Relaxed surfaces of Mo2V2Ti12N15 (Immm)

Miller indices refer to the conventional cell with roughly a = 8.4 Å, b = 8.4 Å, c = 8.4 Å. A slab's termination, or an adsorbate's site, needn't be the most stable one. Unless it was free, the lattice is the bulk crystal's, which may come from another functional.

A (001) slab (6 Mo, 45 N, 36 Ti and 6 V atoms, net moment 4.7 μB), relaxed in r2SCAN with the first 47 atoms held:
93
Lattice="8.4112 0 0 0 8.4409 0 0 0 25.2939" pbc="T T F"
N 2.109 4.22 5.985
N 6.303 4.22 5.985
N 2.11 0 6.114
N 6.302 0 6.114
N 0 2.115 6.101
N 4.206 2.1 6.083
N 0 6.326 6.101
N 4.206 6.341 6.083
Ti 4.206 4.22 6.244
Ti 0 0 6.258
Ti 4.206 0 6.267
Ti 2.126 2.155 6.266
Ti 6.285 2.155 6.266
Ti 0 4.22 6.258
Ti 2.126 6.286 6.266
Ti 6.285 6.286 6.266
N 4.206 0 8.237
N 2.118 2.08 8.242
N 6.293 2.08 8.242
N 0 4.22 8.232
Mo 2.255 4.22 8.217
Mo 6.157 4.22 8.217
N 2.118 6.36 8.242
N 6.293 6.36 8.242
N 0 0 8.269
Ti 2.113 0 8.277
Ti 6.298 0 8.277
Ti 0 2.104 8.26
V 4.206 2.192 8.259
V 4.206 6.249 8.259
Ti 0 6.337 8.26
N 2.102 0 10.326
N 6.31 0 10.326
Ti 4.206 4.22 10.321
Ti 0 0 10.405
Ti 4.206 0 10.373
N 0 2.112 10.362
Ti 2.103 2.11 10.363
N 4.206 2.109 10.364
Ti 6.308 2.11 10.363
Ti 0 4.22 10.353
N 2.104 4.22 10.4
N 6.307 4.22 10.4
N 0 6.329 10.362
Ti 2.103 6.331 10.363
N 4.206 6.332 10.364
Ti 6.308 6.331 10.363
Mo 1.957 0 12.454
N 4.206 0 12.45
Mo 6.454 0 12.454
V 0 2.065 12.468
N 2.094 2.145 12.469
Ti 4.206 2.088 12.475
N 6.317 2.145 12.469
N 0 4.22 12.466
Ti 2.089 4.22 12.489
N 4.206 4.22 12.458
Ti 6.322 4.22 12.489
N 2.094 6.296 12.469
N 6.317 6.296 12.469
V 0 6.376 12.468
Ti 4.206 6.353 12.475
Ti 0 0 14.536
Ti 4.206 0 14.531
N 4.206 2.101 14.546
N 2.102 4.22 14.513
N 6.309 4.22 14.513
N 4.206 6.34 14.546
N 2.099 0 14.634
N 6.312 0 14.634
N 0 2.112 14.624
Ti 2.132 2.14 14.609
Ti 6.279 2.14 14.609
Ti 0 4.22 14.608
Ti 4.206 4.22 14.593
N 0 6.328 14.624
Ti 2.132 6.301 14.609
Ti 6.279 6.301 14.609
V 4.206 2.064 16.521
Mo 2.175 4.22 16.53
Mo 6.236 4.22 16.53
V 4.206 6.377 16.521
Ti 2.119 0 16.599
Ti 6.292 0 16.599
Ti 0 2.142 16.619
Ti 0 6.299 16.619
N 0 0 16.715
N 4.206 0 16.697
N 2.117 2.079 16.775
N 6.294 2.079 16.775
N 0 4.22 16.804
N 2.117 6.361 16.775
N 6.294 6.361 16.775

A (001) slab (6 Mo, 45 N, 36 Ti and 6 V atoms, net moment 4.8 μB), relaxed in r2SCAN with the first 46 atoms held:
93
Lattice="8.4112 0 0 0 8.4409 0 0 0 25.2939" pbc="T T F"
N 2.117 2.08 6.015
N 6.294 2.08 6.015
N 0 4.22 5.988
N 2.117 6.361 6.015
N 6.294 6.361 6.015
N 0 0 6.071
N 4.206 0 6.088
Ti 2.12 0 6.189
Ti 6.292 0 6.189
Ti 0 2.142 6.169
Ti 0 6.299 6.169
V 4.206 2.066 6.266
Mo 2.172 4.22 6.262
Mo 6.239 4.22 6.262
V 4.206 6.375 6.266
N 2.099 0 8.152
N 6.312 0 8.152
N 0 2.113 8.165
Ti 2.132 2.142 8.182
N 4.206 2.101 8.243
Ti 6.279 2.142 8.182
Ti 0 4.22 8.185
Ti 4.206 4.22 8.192
N 0 6.328 8.165
Ti 2.132 6.299 8.182
N 4.206 6.339 8.243
Ti 6.279 6.299 8.182
Ti 0 0 8.25
Ti 4.206 0 8.252
N 2.102 4.22 8.283
N 6.309 4.22 8.283
Mo 1.953 0 10.321
N 4.206 0 10.321
Mo 6.458 0 10.321
V 0 2.051 10.321
N 2.097 2.144 10.321
Ti 4.206 2.089 10.321
N 6.315 2.144 10.321
N 0 4.22 10.321
Ti 2.089 4.22 10.321
N 4.206 4.22 10.321
Ti 6.322 4.22 10.321
N 2.097 6.297 10.321
N 6.315 6.297 10.321
V 0 6.39 10.321
Ti 4.206 6.352 10.321
Ti 0 0 12.419
N 2.104 0 12.447
N 6.307 0 12.447
N 0 2.122 12.412
Ti 2.085 2.066 12.411
N 4.206 2.115 12.423
Ti 6.326 2.066 12.411
N 2.105 4.22 12.4
N 6.306 4.22 12.4
N 0 6.319 12.412
N 4.206 6.326 12.423
Ti 2.085 6.375 12.411
Ti 6.326 6.375 12.411
Ti 4.206 0 12.452
Ti 0 4.22 12.468
Ti 4.206 4.22 12.474
N 0 0 14.531
Ti 2.124 0 14.514
Ti 6.287 0 14.514
Ti 0 2.115 14.523
N 2.117 2.079 14.54
N 6.294 2.079 14.54
V 4.206 2.194 14.531
V 4.206 6.246 14.531
Ti 0 6.326 14.523
N 2.117 6.362 14.54
N 6.294 6.362 14.54
N 4.206 0 14.553
N 0 4.22 14.563
Mo 2.252 4.22 14.587
Mo 6.159 4.22 14.587
Ti 0 0 16.527
Ti 4.206 0 16.522
Ti 2.127 2.165 16.522
Ti 6.284 2.165 16.522
Ti 0 4.22 16.534
Ti 2.127 6.276 16.522
Ti 6.284 6.276 16.522
Ti 4.206 4.22 16.555
N 2.107 0 16.67
N 6.304 0 16.67
N 0 2.112 16.683
N 4.206 2.098 16.71
N 0 6.329 16.683
N 4.206 6.343 16.71
N 2.108 4.22 16.821
N 6.303 4.22 16.821

A (001) slab with H added as an adsorbate (1 H, 6 Mo, 45 N, 36 Ti and 6 V atoms, net moment 4.2 μB), relaxed in r2SCAN with the first 47 atoms held:
94
Lattice="8.4112 0 0 0 8.4409 0 0 0 25.2939" pbc="T T F"
N 2.109 4.22 5.985
N 6.303 4.22 5.985
N 2.11 0 6.114
N 6.302 0 6.114
N 0 2.115 6.101
N 4.206 2.1 6.083
N 0 6.326 6.101
N 4.206 6.341 6.083
Ti 4.206 4.22 6.244
Ti 0 0 6.258
Ti 4.206 0 6.267
Ti 2.126 2.155 6.266
Ti 6.285 2.155 6.266
Ti 0 4.22 6.258
Ti 2.126 6.286 6.266
Ti 6.285 6.286 6.266
N 4.206 0 8.237
N 2.118 2.08 8.242
N 6.293 2.08 8.242
N 0 4.22 8.232
Mo 2.255 4.22 8.217
Mo 6.157 4.22 8.217
N 2.118 6.36 8.242
N 6.293 6.36 8.242
N 0 0 8.269
Ti 2.113 0 8.277
Ti 6.298 0 8.277
Ti 0 2.104 8.26
V 4.206 2.192 8.259
V 4.206 6.249 8.259
Ti 0 6.337 8.26
N 2.102 0 10.326
N 6.31 0 10.326
Ti 4.206 4.22 10.321
Ti 0 0 10.405
Ti 4.206 0 10.373
N 0 2.112 10.362
Ti 2.103 2.11 10.363
N 4.206 2.109 10.364
Ti 6.308 2.11 10.363
Ti 0 4.22 10.353
N 2.104 4.22 10.4
N 6.307 4.22 10.4
N 0 6.329 10.362
Ti 2.103 6.331 10.363
N 4.206 6.332 10.364
Ti 6.308 6.331 10.363
Mo 1.96 0 12.448
Mo 6.451 0 12.448
N 4.206 0 12.454
V 0 2.063 12.47
N 2.094 2.145 12.47
Ti 4.206 2.089 12.477
N 6.317 2.145 12.47
N 0 4.22 12.468
Ti 2.088 4.22 12.485
N 4.205 4.22 12.463
Ti 6.323 4.221 12.485
N 2.095 6.296 12.47
N 6.317 6.296 12.47
V 0 6.377 12.47
Ti 4.206 6.352 12.477
Ti 0 0 14.546
Ti 4.206 0 14.54
N 2.102 4.219 14.513
N 6.309 4.221 14.512
N 6.31 0 14.635
N 0 2.112 14.625
Ti 2.128 2.137 14.606
N 4.205 2.105 14.552
Ti 6.283 2.138 14.606
Ti 0 4.22 14.614
Ti 4.206 4.221 14.587
N 0 6.328 14.625
Ti 2.128 6.302 14.607
N 4.206 6.337 14.552
Ti 6.284 6.304 14.606
N 2.102 8.44 14.635
V 4.205 2.103 16.532
Mo 2.146 4.22 16.532
Mo 6.265 4.221 16.531
V 4.206 6.338 16.531
Ti 6.279 0.001 16.604
Ti 0 2.135 16.625
Ti 0 6.303 16.625
Ti 2.132 8.439 16.604
N 4.206 0.001 16.701
H 4.206 4.221 16.723
N 0 8.439 16.717
N 2.106 2.069 16.769
N 6.304 2.071 16.77
N 0 4.219 16.836
N 2.107 6.369 16.77
N 6.305 6.371 16.77

A (001) slab with N added as an adsorbate (6 Mo, 46 N, 36 Ti and 6 V atoms, net moment 5 μB), relaxed in r2SCAN with the first 47 atoms held:
94
Lattice="8.4112 0 0 0 8.4409 0 0 0 25.2939" pbc="T T F"
N 2.109 4.22 5.985
N 6.303 4.22 5.985
N 2.11 0 6.114
N 6.302 0 6.114
N 0 2.115 6.101
N 4.206 2.1 6.083
N 0 6.326 6.101
N 4.206 6.341 6.083
Ti 4.206 4.22 6.244
Ti 0 0 6.258
Ti 4.206 0 6.267
Ti 2.126 2.155 6.266
Ti 6.285 2.155 6.266
Ti 0 4.22 6.258
Ti 2.126 6.286 6.266
Ti 6.285 6.286 6.266
N 4.206 0 8.237
N 2.118 2.08 8.242
N 6.293 2.08 8.242
N 0 4.22 8.232
Mo 2.255 4.22 8.217
Mo 6.157 4.22 8.217
N 2.118 6.36 8.242
N 6.293 6.36 8.242
N 0 0 8.269
Ti 2.113 0 8.277
Ti 6.298 0 8.277
Ti 0 2.104 8.26
V 4.206 2.192 8.259
V 4.206 6.249 8.259
Ti 0 6.337 8.26
N 2.102 0 10.326
N 6.31 0 10.326
Ti 4.206 4.22 10.321
Ti 0 0 10.405
Ti 4.206 0 10.373
N 0 2.112 10.362
Ti 2.103 2.11 10.363
N 4.206 2.109 10.364
Ti 6.308 2.11 10.363
Ti 0 4.22 10.353
N 2.104 4.22 10.4
N 6.307 4.22 10.4
N 0 6.329 10.362
Ti 2.103 6.331 10.363
N 4.206 6.332 10.364
Ti 6.308 6.331 10.363
N 2.101 2.159 12.447
N 6.31 6.282 12.446
Mo 1.969 0.018 12.461
N 4.205 0 12.454
Ti 4.22 2.093 12.475
N 6.317 2.141 12.483
V 8.406 2.066 12.476
N 0 4.22 12.46
Ti 2.08 4.215 12.475
N 4.206 4.22 12.467
Ti 6.331 4.226 12.475
N 2.095 6.3 12.483
Ti 4.191 6.348 12.475
V 0.006 6.375 12.476
Mo 6.442 8.423 12.461
Ti 0 0 14.544
Ti 4.206 0 14.547
Ti 2.104 2.08 14.535
N 2.1 4.18 14.517
N 6.311 4.261 14.517
Ti 6.307 6.361 14.534
N 6.311 0.028 14.639
N 4.197 2.109 14.562
N 8.406 2.107 14.61
Ti 0 4.22 14.598
Ti 4.206 4.221 14.623
N 0.005 6.334 14.61
N 4.214 6.332 14.562
N 2.1 8.413 14.639
Ti 6.286 2.168 14.662
Ti 2.126 6.273 14.661
Mo 6.264 4.097 16.538
Mo 2.148 4.344 16.538
Ti 6.289 0.022 16.599
Ti 0.014 2.141 16.601
V 4.251 2.127 16.565
V 4.16 6.314 16.566
Ti 8.397 6.3 16.601
Ti 2.123 8.419 16.599
N 0 0 16.704
N 4.206 0 16.702
N 2.1 2.087 16.683
N 6.311 6.354 16.683
N 6.321 2.023 16.845
N 0 4.22 16.824
N 2.091 6.418 16.844
N 4.206 4.221 16.88
